Relaxed structures: amorphous SiO2/HfO2 with an oxide layer of 75% W and 25% Gd

Each slab has the added oxide between SiO2 below and HfO2 above. Learned potentials melted, quenched and relaxed it. DFT then relaxed only its middle, for up to 12 steps.

A slab (Gd2Hf24O117Si24W6), relaxed in r2SCAN:
173
Lattice="10.5 0 0 0 10.5 0 0 0 31" pbc="T T F"
O 1.498 8.148 5.491
O 4.139 8.991 5.62
O 9.318 9.075 5.592
O 3.448 6.298 5.91
O 6.758 9.815 5.86
Si 2.994 7.885 6.093
Si 0.307 8.926 6.282
O 0.81 10.486 6.385
Si 5.265 9.789 6.546
Si 8.231 9.89 6.519
O 5.073 0.924 6.721
O 8.931 0.849 6.91
O 4.364 3.748 6.951
O 0.397 2.699 7.163
Si 3.603 5.219 7.171
Si 0.012 1.104 7.273
Si 4.455 2.186 7.558
O 2.082 4.79 7.602
O 2.825 8.132 7.701
O 10.45 8.149 7.7
O 2.952 1.601 7.756
O 5.263 8.869 7.924
O 8.076 9.159 7.952
Si 1.056 3.74 8.271
O 4.382 6.175 8.279
O 8.307 6.559 8.371
Si 9.045 8.014 8.529
Si 4.171 7.804 8.56
O 0.596 0.721 8.771
O 5.297 2.321 8.957
Si 2.056 1.378 9.089
O 6.665 4.502 9.072
O 10.365 4.466 9.078
O 1.812 2.934 9.481
Si 7.511 5.798 9.634
O 7.755 1.986 9.713
Si 6.487 3.032 9.763
O 9.133 8.207 10.147
O 2.807 0.563 10.213
O 4.224 7.983 10.16
O 6.523 6.787 10.472
Si 9.952 4.31 10.616
O 8.581 5.169 10.726
O 9.549 0.108 10.845
Si 8.804 1.552 10.889
O 9.865 2.738 10.963
O 6.156 3.264 11.338
Si 5.162 7.243 11.299
Si 9.159 9.145 11.462
O 0.591 4.783 11.642
Si 3.068 0.803 11.774
O 4.357 5.89 11.765
O 4.545 1.398 11.946
O 8.044 1.552 12.3
O 2.754 9.861 12.418
O 2.145 1.926 12.502
O 10.113 8.308 12.481
O 7.905 9.501 12.463
Si 5.372 2.632 12.604
O 5.383 8.133 12.622
Si 0.909 4.681 13.215
Si 4.003 5.314 13.235
O 4.714 3.868 13.389
O 2.441 5.019 13.433
W 7.393 0.411 13.679
O 6.134 1.791 13.786
O 0.017 5.922 13.783
Si 0.087 7.538 13.813
Si 2.254 9.577 13.931
O 0.536 3.202 13.951
Si 1.695 1.942 14.078
O 1.549 8.136 14.103
O 1.275 0.336 14.324
O 4.409 6.455 14.335
O 6.306 9.716 14.559
W 5.106 8.161 14.734
O 3.633 9.377 14.767
O 8.605 0.861 14.854
O 6.959 7.27 14.957
O 2.771 2.233 15.206
O 9.694 7.861 15.153
Gd 9.278 3.105 15.907
O 6.965 2.931 15.976
O 8.461 5.285 16.125
W 8.323 7.023 16.084
O 0.436 4.683 16.237
O 3.227 5.137 16.294
O 5.076 8.026 16.452
O 0.247 1.728 16.761
O 5.636 0.686 16.95
Gd 3.341 1.461 17.153
O 9.381 9.903 17.181
W 1.846 4.933 17.285
W 6.528 2.12 17.502
O 1.861 10.23 17.464
O 8.21 7.59 17.754
W 0.191 0.293 17.872
O 8.417 2.49 17.943
O 5.027 3.034 17.995
O 2.012 3.235 18.055
O 1.577 6.475 18.207
O 6.68 1.491 19.483
O 10.471 1.455 19.473
O 0.19 9.462 19.521
O 3.346 1.518 19.627
O 10.351 4.008 19.823
O 6.735 6.741 19.764
O 3.52 6.782 19.788
O 3.385 9.23 19.799
O 6.793 9.261 19.801
O 6.872 3.937 19.871
O 10.233 6.976 19.874
Hf 1.681 7.83 19.874
Hf 8.63 2.82 19.996
O 3.38 4.025 19.999
Hf 8.422 7.874 19.983
Hf 1.655 2.845 20.117
Hf 5.042 2.797 20.159
Hf 5.101 7.969 20.199
Hf 3.323 0.112 21.23
Hf 6.848 0.147 21.213
Hf 10.428 0.055 21.237
O 8.622 1.26 21.259
Hf 6.831 5.377 21.31
Hf 3.39 5.477 21.349
Hf 10.306 5.465 21.289
O 1.581 1.289 21.45
O 1.617 6.529 21.413
O 5.107 1.269 21.48
O 8.507 6.53 21.525
O 8.695 9.247 21.594
O 8.625 4.027 21.731
O 5.135 6.58 21.681
O 1.575 9.237 21.694
O 1.566 4.048 21.758
O 5.14 4.041 21.774
O 5.108 9.288 21.752
O 3.368 5.172 23.388
O 6.849 5.175 23.39
O 10.368 5.176 23.385
O 3.351 10.419 23.385
O 6.871 10.421 23.39
O 10.366 10.426 23.39
O 3.36 2.642 23.572
O 6.856 2.648 23.578
O 10.361 2.653 23.588
O 3.364 7.895 23.579
O 6.868 7.899 23.587
O 10.366 7.899 23.577
Hf 1.614 3.766 23.869
Hf 5.106 3.768 23.873
Hf 8.609 3.764 23.87
Hf 1.615 9.016 23.871
Hf 5.114 9.01 23.869
Hf 8.618 9.017 23.877
Hf 3.358 1.179 24.966
Hf 6.859 1.182 24.968
Hf 10.362 1.18 24.974
Hf 3.363 6.428 24.972
Hf 6.862 6.428 24.974
Hf 10.366 6.432 24.968
O 1.616 5.138 25.34
O 8.611 5.138 25.337
O 1.61 10.388 25.346
O 5.109 10.388 25.333
O 8.616 10.389 25.348
O 1.616 2.33 25.397
O 5.106 2.328 25.397
O 8.604 2.329 25.396
O 5.109 5.136 25.351
O 1.613 7.58 25.398
O 5.113 7.578 25.399
O 8.618 7.578 25.4

A slab (Gd2Hf24O117Si24W6), relaxed in r2SCAN:
173
Lattice="10.5 0 0 0 10.5 0 0 0 31" pbc="T T F"
O 9.98 6.447 5.43
O 8.835 9.25 5.45
O 1.002 4.284 5.776
O 8.344 1.584 5.857
Si 9.176 7.733 6.068
O 4.013 0.08 6.231
O 3.7 4.014 6.193
O 8.813 4.104 6.171
O 5.351 8.254 6.224
O 2.123 1.965 6.296
Si 10.143 5.045 6.27
O 7.734 7.048 6.26
Si 8.335 0.041 6.379
O 6.27 3.27 6.442
Si 2.203 3.553 6.601
Si 7.845 2.907 6.692
O 1.362 9.98 6.655
O 6.756 10.362 6.719
O 5.545 5.747 6.811
Si 5.262 9.753 6.848
Si 2.582 0.539 6.884
Si 6.294 7.138 6.941
Si 5.084 4.227 7.01
O 10.095 8.07 7.365
O 9.394 0.018 7.634
Si 0.196 9.522 7.72
O 10.331 5.324 7.872
O 1.98 3.914 8.19
O 7.871 2.614 8.307
O 4.989 9.603 8.434
O 2.798 0.661 8.483
O 6.611 7.559 8.489
O 4.756 4.007 8.579
Si 0.583 4.335 8.919
O 10.26 2.956 9.092
O 0.914 9.46 9.169
Si 5.957 8.689 9.475
Si 8.756 2.83 9.588
Si 1.947 0.073 9.759
Si 4.475 4.213 10.143
O 8.375 4.237 10.3
O 0.77 5.191 10.283
O 6.633 9.894 10.336
O 3.817 5.681 10.386
O 0.979 1.145 10.495
O 8.513 1.616 10.602
O 5.735 7.624 10.739
O 3.459 3.206 10.927
O 2.933 10.004 10.882
O 5.866 4.026 10.964
O 4.983 1.296 11.297
Si 7.346 4.291 11.541
Si 5.978 0.08 11.675
Si 0.774 1.797 11.949
Si 0.75 4.937 11.902
Si 3.408 6.222 11.876
O 2.945 7.748 11.919
O 0.461 3.352 11.968
Si 3.849 2.162 12.122
O 7.332 5.81 12.099
Si 6.136 6.905 12.117
Si 8.403 1.623 12.223
Si 3.349 9.272 12.291
O 4.984 9.521 12.407
O 2.242 5.296 12.481
O 7.248 0.544 12.605
O 2.267 1.643 12.61
O 7.858 3.143 12.606
O 9.92 1.222 12.726
O 4.816 6.179 12.724
O 10.175 5.631 12.856
O 6.718 7.901 13.333
O 4.381 2.329 13.607
O 2.774 9.766 13.677
Gd 2.967 1.144 14.834
Gd 9.604 5.896 14.881
O 9.934 8.104 15.043
W 6.364 7.527 15.106
O 7.296 6.059 15.372
O 4.627 7.294 15.371
O 2.05 3.155 15.484
O 0.937 0.177 15.617
O 1.141 5.752 15.76
O 7.014 8.775 16.201
W 0.23 9.182 16.254
W 2.071 4.504 16.631
O 3.749 5.155 16.556
O 9.41 4.471 16.801
O 4.056 1.544 16.896
O 3.78 9.32 16.899
O 1.538 8.263 17.017
Hf 3.537 7.193 17.214
O 9.448 9.668 17.432
W 4.287 0.151 17.959
O 1.166 3.618 18.016
O 5.222 7.188 18.158
Hf 7.703 8.917 18.209
O 2.279 6.124 18.323
O 8.559 7.178 18.344
O 5.99 10.282 18.275
O 9.134 2.09 18.37
W 9.728 3.806 18.417
O 3.188 0.17 19.42
O 8.33 4.435 19.436
O 8.081 10.299 19.713
O 0.063 5.269 19.762
O 3.211 2.76 19.956
O 3.461 8.068 20.001
O 7.003 8.149 20.027
O 0.112 0.215 20.099
O 0.032 2.667 20.186
Hf 5.287 6.928 20.163
O 0.144 7.747 20.191
O 7.338 2.193 20.27
Hf 1.89 6.606 20.256
Hf 8.793 6.571 20.256
W 8.938 1.341 20.427
Hf 1.799 1.465 20.411
O 3.918 5.543 20.497
O 6.713 5.683 20.761
O 5.367 10.408 21.428
Hf 3.546 3.893 21.498
Hf 7.252 3.916 21.472
Hf 0.107 4.156 21.625
Hf 0.173 9.208 21.558
Hf 3.677 9.356 21.573
Hf 7.091 9.455 21.574
O 1.797 5.207 21.705
O 1.997 10.49 21.751
O 8.836 0.172 21.948
O 8.953 5.228 21.867
O 8.835 8.039 21.938
O 8.97 2.67 22.019
O 5.403 3.213 21.98
O 5.319 7.935 22.01
O 1.87 7.974 22.03
O 1.806 2.673 22.066
O 0.118 3.887 23.66
O 3.617 3.885 23.663
O 7.121 3.89 23.666
O 0.123 9.136 23.673
O 3.632 9.139 23.671
O 7.127 9.141 23.676
O 0.123 1.362 23.855
O 3.623 1.363 23.861
O 7.123 1.366 23.867
O 0.123 6.615 23.859
O 3.623 6.616 23.858
O 7.123 6.617 23.866
Hf 1.872 2.481 24.145
Hf 8.874 2.481 24.148
Hf 5.372 2.481 24.152
Hf 1.874 7.732 24.153
Hf 5.375 7.733 24.157
Hf 8.874 7.735 24.158
Hf 0.121 5.145 25.243
Hf 3.619 5.146 25.245
Hf 7.121 5.146 25.25
Hf 0.125 10.399 25.25
Hf 3.624 10.397 25.252
Hf 7.125 10.399 25.257
O 1.87 3.856 25.613
O 5.37 3.856 25.619
O 8.872 3.857 25.617
O 1.877 9.107 25.622
O 5.375 9.109 25.627
O 8.875 9.108 25.63
O 1.871 1.049 25.676
O 5.371 1.049 25.681
O 8.878 1.05 25.678
O 1.872 6.295 25.674
O 5.369 6.295 25.681
O 8.874 6.296 25.678

A slab (Gd2Hf24O117Si24W6), relaxed in r2SCAN:
173
Lattice="10.5 0 0 0 10.5 0 0 0 30" pbc="T T F"
O 6.786 10.088 5.052
O 4.285 0.281 5.245
O 1.712 0.873 5.181
O 9.535 0.22 5.257
O 4.627 8.132 5.311
O 7.779 2.079 5.611
O 3.583 2.873 5.604
O 4.343 5.45 5.559
O 2.183 6.984 5.627
Si 5.308 9.598 5.663
Si 8.001 0.454 5.79
Si 3.167 1.306 5.813
O 9.868 6.897 5.936
Si 0.483 0.132 5.992
Si 3.774 6.914 6.023
O 8.024 4.979 6.203
O 0.832 9.074 6.265
Si 4.42 4.039 6.387
Si 0.841 7.464 6.415
Si 7.532 3.424 6.535
O 5.934 3.531 6.593
Si 8.569 6.41 6.826
O 7.524 7.674 7.068
O 5.565 9.463 7.26
O 7.997 10.326 7.319
O 0.487 0.898 7.439
O 3.092 1.121 7.418
O 3.866 6.94 7.667
Si 7.041 9.083 7.821
O 8.294 2.97 7.887
O 3.903 4.361 7.901
O 1.005 6.893 7.939
O 9.058 6.115 8.336
Si 1.804 0.98 8.383
Si 3.947 5.738 8.774
Si 10.44 6.481 9.121
O 2.168 9.979 9.062
O 5.486 5.824 9.266
O 6.964 9.132 9.387
Si 7.819 3.145 9.467
O 1.822 2.019 9.61
O 6.411 2.535 9.898
O 0.47 5.146 9.874
O 7.734 4.702 10.102
O 2.997 5.552 10.061
O 8.984 2.352 10.315
O 10.366 7.64 10.294
O 4.428 8.604 10.296
Si 3.053 9.541 10.368
Si 6.511 5.703 10.484
Si 6.043 8.626 10.603
O 3.652 0.453 10.92
O 6.802 7.224 10.922
Si 2.704 1.778 10.979
Si 1.676 5.215 10.971
O 3.654 2.986 11.326
O 1.956 8.936 11.397
Si 0.771 7.863 11.673
O 6.375 9.724 11.75
O 9.091 0.018 11.79
Si 8.982 1.672 11.758
O 5.756 5.074 11.801
Gd 5.64 2.78 11.895
O 1.537 6.48 11.935
O 1.429 4.02 12.027
O 1.643 1.462 12.177
O 7.465 1.522 12.52
Si 7.626 10.351 12.537
O 9.864 2.559 12.749
Si 0.963 2.751 12.873
O 10.448 8.107 13.057
O 5.729 7.362 13.302
O 3.555 5.375 13.658
W 5.255 5.517 13.695
O 5.874 3.87 13.997
O 8.183 7.199 14.045
O 7.553 9.755 14.013
Si 9.775 7.326 14.335
O 10.345 5.726 14.393
O 1.324 2.66 14.478
O 10.055 0.28 14.719
W 6.631 8.269 14.74
O 5.206 9.255 15.214
O 9.339 3.132 15.528
O 5.623 6.341 15.48
W 0.744 1.166 15.56
O 2.104 0.048 15.795
O 10.043 7.891 15.835
W 9.942 4.714 15.92
O 4.395 1.601 16.236
O 7.424 8.187 16.359
O 4.339 4.379 16.556
O 8.678 5.644 16.7
O 2.85 6.739 16.686
W 4.466 6.273 17.047
O 0.766 4.44 17.144
Gd 3.995 9.995 17.091
O 0.263 1.407 17.298
O 5.091 7.983 17.426
W 4.149 2.808 17.531
Hf 9.022 7.812 17.602
O 3.04 1.447 18.424
O 5.638 2.71 18.473
O 10.42 9.261 18.454
O 3.004 3.85 18.735
O 4.939 5.95 18.826
O 10.297 6.492 18.753
O 7.812 9.193 18.827
O 7.68 6.671 18.884
Hf 1.03 0.64 19.011
O 2.41 9.513 18.965
O 5.098 9.803 19.135
Hf 1.064 4.714 19.157
Hf 6.119 8.018 19.287
O 8.132 2.733 19.388
O 2.284 6.333 19.391
Hf 1.043 7.96 19.586
O 0.839 2.661 19.657
O 10.037 0.634 20.389
Hf 6.361 2.706 20.421
Hf 3.154 2.638 20.545
O 10.022 4.639 20.526
Hf 8.687 6.187 20.544
Hf 3.821 5.865 20.639
Hf 8.636 9.677 20.572
Hf 3.717 9.772 20.607
O 4.727 1.385 20.72
Hf 9.465 2.636 20.696
O 4.634 7.79 20.671
O 4.754 4.051 20.751
O 9.854 7.989 20.771
O 2.204 0.815 20.974
O 7.471 0.983 21.13
O 2.218 4.477 21.1
O 7.403 4.5 21.128
O 7.311 7.999 21.089
O 2.16 8.261 21.173
O 3.391 2.724 22.716
O 8.642 2.72 22.712
O 3.391 6.223 22.715
O 8.64 6.219 22.713
O 3.391 9.721 22.715
O 8.64 9.719 22.713
O 0.862 2.72 22.911
O 6.113 2.719 22.91
O 0.863 6.222 22.91
O 6.112 6.219 22.908
O 0.863 9.722 22.91
O 6.112 9.72 22.908
Hf 1.975 0.971 23.199
Hf 7.225 0.97 23.195
Hf 1.976 4.473 23.199
Hf 7.226 4.47 23.195
Hf 1.977 7.972 23.198
Hf 7.225 7.97 23.195
Hf 4.64 2.72 24.3
Hf 9.888 2.719 24.299
Hf 4.639 6.219 24.299
Hf 9.888 6.219 24.298
Hf 4.639 9.719 24.3
Hf 9.889 9.719 24.299
O 0.533 0.969 24.723
O 3.342 0.973 24.673
O 5.784 0.97 24.721
O 8.591 0.972 24.67
O 0.532 4.47 24.721
O 3.342 4.476 24.674
O 5.784 4.469 24.721
O 8.591 4.471 24.671
O 0.533 7.97 24.722
O 3.342 7.973 24.674
O 5.785 7.969 24.718
O 8.591 7.97 24.67

A slab (Gd2Hf24O117Si24W6), relaxed in r2SCAN:
173
Lattice="10.5 0 0 0 10.5 0 0 0 30" pbc="T T F"
O 10.209 9.089 5.111
O 7.659 10.104 5.101
O 9.969 1.146 5.198
O 5.818 1.536 5.216
O 5.078 9.391 5.176
O 4.571 6.675 5.292
O 2.568 8.235 5.311
O 1.618 2.688 5.461
Si 9.177 10.267 5.631
Si 6.171 0 5.677
O 4.926 4.071 5.662
O 2.42 5.132 5.702
Si 4.148 8.184 5.765
Si 1.2 8.951 5.825
O 1.77 10.483 5.837
O 7.561 3.459 5.85
Si 0.911 1.338 5.967
Si 6.017 2.934 6.055
Si 4.015 5.354 6.08
Si 1.333 4.062 6.296
O 10.188 4.301 6.303
Si 8.727 3.839 6.94
O 0.701 8.116 7.129
O 6.209 0.022 7.307
O 9.097 10.41 7.271
O 4.386 8.223 7.388
O 0.667 1.459 7.567
O 5.759 2.565 7.626
O 4.184 5.686 7.689
O 1.819 3.884 7.817
O 8.077 5.046 7.801
O 8.884 2.545 7.913
Si 9.695 1.157 8.157
Si 5.887 1.155 8.417
Si 4.749 7.035 8.448
O 6.361 6.863 8.658
Si 0.97 7.788 8.664
O 1.66 6.311 8.781
Si 7.352 5.678 9.072
O 2.127 8.866 9.066
O 4.506 0.877 9.238
Si 1.588 4.742 9.221
O 7.037 1.191 9.559
O 9.822 0.602 9.665
O 10.316 7.979 9.739
O 6.646 4.488 9.941
O 0.093 4.676 9.884
O 4.16 7.465 9.909
O 8.469 6.314 10.027
O 2.568 4.281 10.444
Si 2.978 8.481 10.389
Si 4.168 0.712 10.828
Si 9.583 5.491 10.864
O 3.362 9.858 11.102
Si 6.935 1.114 11.187
Si 9.718 0.311 11.252
Si 0.32 7.97 11.31
O 3.425 2.014 11.398
Si 7.166 4.138 11.44
O 1.929 7.758 11.404
O 5.553 0.444 11.623
O 8.756 4.345 11.628
O 8.172 0.256 11.723
O 6.879 2.605 11.806
O 10.379 9.435 11.818
O 10.403 1.598 11.917
Si 2.911 3.486 11.851
O 10.207 6.587 11.904
O 6.38 5.09 12.481
O 1.608 3.271 12.817
O 3.99 4.285 12.772
Si 0.361 2.334 13.261
O 9.73 3.347 13.876
W 5.485 4.496 14.048
O 0.541 1.157 14.376
O 5.148 2.909 14.692
O 7.205 4.451 14.802
O 2.365 9.355 14.84
O 2.989 1.517 14.922
O 4.731 5.732 15.213
O 7.969 1.929 15.412
W 1.82 0.317 15.529
W 8.995 3.819 15.528
O 9.502 5.483 15.789
O 10.433 3.17 16.433
O 0.141 9.977 16.484
Gd 3.991 2.387 16.671
O 0.901 7.307 16.744
O 5.731 1.034 16.856
W 7.362 1.671 17.078
W 4.845 5.843 17.188
O 2.559 0.509 17.316
O 5.404 4.119 17.269
Gd 0.8 5.097 17.294
O 8.048 3.484 17.388
O 3.329 6.875 17.468
O 6.179 6.896 17.52
O 8.288 0.267 17.635
O 2.7 3.96 17.555
O 8.932 7.655 17.56
W 0.012 8.572 17.574
O 9.79 5.135 18.981
O 1.396 8.675 18.985
O 4.203 2.073 19.101
O 6.945 1.991 19.178
O 4.391 5.533 19.198
O 3.982 9.088 19.345
O 9.568 9.245 19.282
Hf 3.014 0.417 19.43
O 9.426 2.001 19.411
O 1.784 5.576 19.385
Hf 8.085 7.369 19.43
O 1.728 2.097 19.473
Hf 8.349 3.78 19.542
O 7.209 5.541 19.48
Hf 3.065 7.27 19.514
O 6.971 9.075 19.455
Hf 2.987 3.776 19.588
Hf 8.296 0.302 19.762
O 9.668 7.213 20.735
Hf 5.599 2.074 20.77
Hf 0.336 5.5 20.804
Hf 5.708 5.532 20.844
Hf 5.496 9.064 20.828
Hf 0.31 2.053 20.865
Hf 0.377 9.007 20.861
O 4.462 0.391 20.957
O 4.494 3.796 21
O 4.484 7.247 20.986
O 1.771 0.096 21.094
O 9.696 3.82 21.122
O 9.732 0.254 21.215
O 7.011 3.709 21.223
O 1.735 7.366 21.248
O 6.957 0.377 21.298
O 1.732 3.843 21.282
O 6.958 7.308 21.283
O 0.587 2.038 22.921
O 5.837 2.04 22.925
O 0.592 5.541 22.924
O 5.84 5.539 22.924
O 0.59 9.043 22.924
O 5.84 9.041 22.926
O 3.115 2.04 23.123
O 8.366 2.039 23.121
O 3.119 5.538 23.122
O 8.368 5.539 23.119
O 3.118 9.04 23.122
O 8.367 9.04 23.128
Hf 2.004 0.288 23.407
Hf 7.255 0.289 23.41
Hf 2.005 3.789 23.408
Hf 7.254 3.789 23.408
Hf 2.006 7.289 23.408
Hf 7.256 7.289 23.41
Hf 4.59 2.039 24.512
Hf 9.841 2.038 24.509
Hf 4.592 5.538 24.511
Hf 9.841 5.538 24.509
Hf 4.592 9.039 24.511
Hf 9.844 9.038 24.512
O 0.64 0.29 24.881
O 3.447 0.29 24.934
O 5.888 0.291 24.883
O 8.698 0.291 24.936
O 0.637 3.789 24.879
O 3.445 3.79 24.937
O 5.887 3.788 24.881
O 8.696 3.789 24.932
O 0.639 7.29 24.88
O 3.448 7.29 24.933
O 5.889 7.287 24.882
O 8.698 7.286 24.936

A slab (Gd2Hf24O117Si24W6), relaxed in r2SCAN:
173
Lattice="10.5 0 0 0 10.5 0 0 0 31" pbc="T T F"
O 7.376 3.233 5.283
O 6.539 0.26 5.691
Si 7.037 1.801 6.068
O 9.09 5.178 6.183
O 6.461 5.6 6.237
Si 7.638 4.477 6.324
O 8.537 1.467 6.596
O 4.227 7.091 6.697
O 10.352 9.984 6.653
O 5.668 2.308 6.808
O 6.605 8.215 6.756
O 0.634 2.072 6.876
O 10.481 7.232 6.911
Si 6.073 9.755 6.908
O 4.453 9.65 7.045
Si 5.798 6.813 7.066
Si 9.944 0.983 7.183
O 2.06 8.692 7.178
O 3.15 3.108 7.273
O 0.946 4.693 7.285
Si 10.15 5.696 7.309
Si 0.469 8.68 7.428
Si 3.575 8.362 7.515
Si 1.544 3.213 7.614
O 7.687 3.846 7.822
Si 4.573 2.698 7.934
O 6.627 10.364 8.323
O 5.784 6.479 8.673
O 9.738 0.863 8.783
O 5.279 3.87 8.848
O 9.519 5.755 8.802
O 4.537 1.378 8.89
O 0.088 8.867 9.01
O 3.736 7.984 9.104
O 1.504 2.949 9.202
Si 6.876 3.673 9.206
Si 5.978 0.838 9.455
O 6.99 2.117 9.625
Si 4.987 7.256 9.838
Si 10.059 10.177 9.819
Si 8.791 5.734 10.228
O 7.603 4.624 10.292
O 8.198 7.184 10.446
O 8.578 9.757 10.359
O 6.002 8.317 10.502
O 0.784 0.478 10.591
Si 1.199 2.086 10.607
O 4.376 6.133 10.822
Si 7.576 8.573 10.895
O 5.912 0.277 10.973
O 2.584 2.187 11.447
O 9.871 5.536 11.418
O 0.002 2.78 11.515
O 1.851 6.176 11.752
Si 3.392 5.834 12.044
O 10.482 8.18 12.084
Si 0.334 6.577 12.186
Si 5.581 0.633 12.545
O 5.069 2.202 12.507
O 7.621 8.88 12.469
O 3.527 4.342 12.637
O 9.315 0.787 12.709
Si 3.533 2.704 12.659
Si 9.687 2.369 12.862
O 4.423 10.237 13.149
O 8.225 3.155 13.243
O 3.959 6.869 13.191
Si 8.303 10.123 13.274
O 6.934 0.525 13.526
O 0.116 6.624 13.826
Si 0.097 8.343 13.817
O 1.556 8.977 13.994
O 2.947 2.171 14.086
O 10.381 2.793 14.274
O 9.301 9.271 14.273
Gd 2.979 10.284 14.708
W 4.09 6.924 15.015
W 8.077 3.099 15.133
O 5.444 5.996 15.533
O 2.525 6.154 15.594
O 4.328 8.585 15.566
O 1.04 0.809 15.74
Gd 1.648 2.931 15.669
O 6.345 3.362 15.692
O 8.312 1.513 15.945
O 0.36 7.907 15.945
O 8.834 4.289 16.143
O 3.846 3.717 16.703
O 0.889 4.672 16.893
W 1.038 6.596 16.87
O 2.215 9.466 17.135
W 5.423 3.508 17.449
W 1.093 0.245 17.483
O 10.128 2.293 17.708
O 2.377 1.66 17.756
O 6.379 1.863 17.829
O 9.832 10.184 17.789
Hf 8.492 1.2 18.012
O 2.291 7.049 18.048
O 6.151 4.968 18.099
O 10.089 6.496 18.092
Hf 10.319 4.088 18.5
O 4.623 3.002 19.281
O 7.54 0.02 19.456
O 1.313 0.192 19.529
O 8 7.412 19.541
O 8.107 2.51 19.645
O 1.179 3.057 19.598
O 8.813 4.986 19.571
O 4.403 8.122 19.695
O 4.454 0.467 19.79
Hf 2.748 1.671 19.813
O 4.337 5.675 19.8
O 0.856 5.483 19.909
O 0.775 7.938 19.906
Hf 6.186 1.617 19.97
Hf 6.025 6.919 19.98
W 9.698 6.829 20.065
Hf 2.692 6.955 20.085
Hf 8.196 3.955 21.221
Hf 4.564 4.298 21.212
Hf 4.409 9.546 21.211
Hf 0.869 9.632 21.217
Hf 7.955 9.656 21.231
O 6.239 3.127 21.343
O 9.508 8.342 21.308
O 6.252 8.429 21.304
O 2.968 3.053 21.368
Hf 1.186 4.082 21.352
O 6.263 5.691 21.547
O 2.661 8.44 21.455
O 9.905 3.226 21.635
O 9.693 0.286 21.677
O 2.641 0.448 21.651
O 6.26 0.448 21.695
O 2.713 5.633 21.716
O 9.565 5.859 21.682
O 0.977 4.54 23.335
O 4.471 4.541 23.334
O 7.974 4.545 23.329
O 0.972 9.791 23.332
O 4.48 9.792 23.33
O 7.97 9.793 23.332
O 0.973 1.816 23.532
O 4.476 1.816 23.525
O 7.974 1.821 23.516
O 0.977 7.066 23.527
O 4.474 7.068 23.523
O 7.973 7.069 23.525
Hf 2.724 0.704 23.815
Hf 6.226 0.701 23.814
Hf 9.721 0.703 23.816
Hf 2.725 5.951 23.819
Hf 6.223 5.953 23.814
Hf 9.724 5.954 23.815
Hf 0.974 3.289 24.919
Hf 4.476 3.286 24.916
Hf 7.974 3.287 24.911
Hf 0.974 8.537 24.915
Hf 4.476 8.537 24.914
Hf 7.973 8.538 24.916
O 2.726 2.138 25.342
O 6.228 2.136 25.339
O 9.719 2.139 25.342
O 2.724 4.579 25.293
O 6.223 4.578 25.285
O 9.722 4.581 25.286
O 2.726 7.389 25.343
O 6.223 7.387 25.342
O 9.724 7.389 25.341
O 2.724 9.83 25.284
O 6.223 9.829 25.29
O 9.719 9.83 25.287
